Relaxed crystal structures

Ag2TiF6 (P42/mnm), relaxed in r2SCAN:
{"group": "P4_2/mnm", "cell": {"a": 5.188, "c": 10.321}, "sites": [["Ag", "4e", 0, 0, 0.3406], ["Ti", "2a", 0, 0, 0], ["F", "4f", 0.2548, 0.2548, 0], ["F", "8j", 0.3226, 0.3226, 0.3683]]}

AgZn2F6 (P42/mnm), relaxed in r2SCAN:
{"group": "P4_2/mnm", "cell": {"a": 4.739, "c": 9.983}, "sites": [["Zn", "4e", 0, 0, 0.3303], ["Ag", "2a", 0, 0, 0], ["F", "4f", 0.3118, 0.3118, 0], ["F", "8j", 0.2925, 0.2925, 0.3192]]}

Ag2RuF6 (P42/mnm), relaxed in r2SCAN:
{"group": "P4_2/mnm", "cell": {"a": 5.153, "c": 10.57}, "sites": [["Ag", "4e", 0, 0, 0.3356], ["Ru", "2a", 0, 0, 0], ["F", "4f", 0.2596, 0.2596, 0], ["F", "8j", 0.3202, 0.3202, 0.3627]]}

Li2AgF6 (P42/mnm), relaxed in PBE0:
{"group": "P4_2/mnm", "cell": {"a": 4.807, "c": 8.958}, "sites": [["Li", "4e", 0, 0, 0.3439], ["Ag", "2a", 0, 0, 0], ["F", "4f", 0.3058, 0.3058, 0], ["F", "8j", 0.3136, 0.3136, 0.3405]]}

Ag2RhF6 (P42/mnm), relaxed in r2SCAN:
{"group": "P4_2/mnm", "cell": {"a": 5.062, "c": 10.425}, "sites": [["Ag", "4e", 0, 0, 0.3369], ["Rh", "2a", 0, 0, 0], ["F", "4f", 0.2708, 0.2708, 0], ["F", "8j", 0.3196, 0.3196, 0.3592]]}

Li2AgF6 (P21/c), relaxed in r2SCAN:
{"group": "P2_1/c", "cell": {"a": 5.111, "b": 4.677, "c": 9.946, "beta": 118.95}, "sites": [["Li", "4e", 0.3089, 0.0088, 0.8003], ["Ag", "2a", 0, 0, 0], ["F", "4e", 0.0095, 0.7276, 0.3355], ["F", "4e", 0.3126, 0.2139, 0.9966], ["F", "4e", 0.347, 0.7365, 0.6686]]}
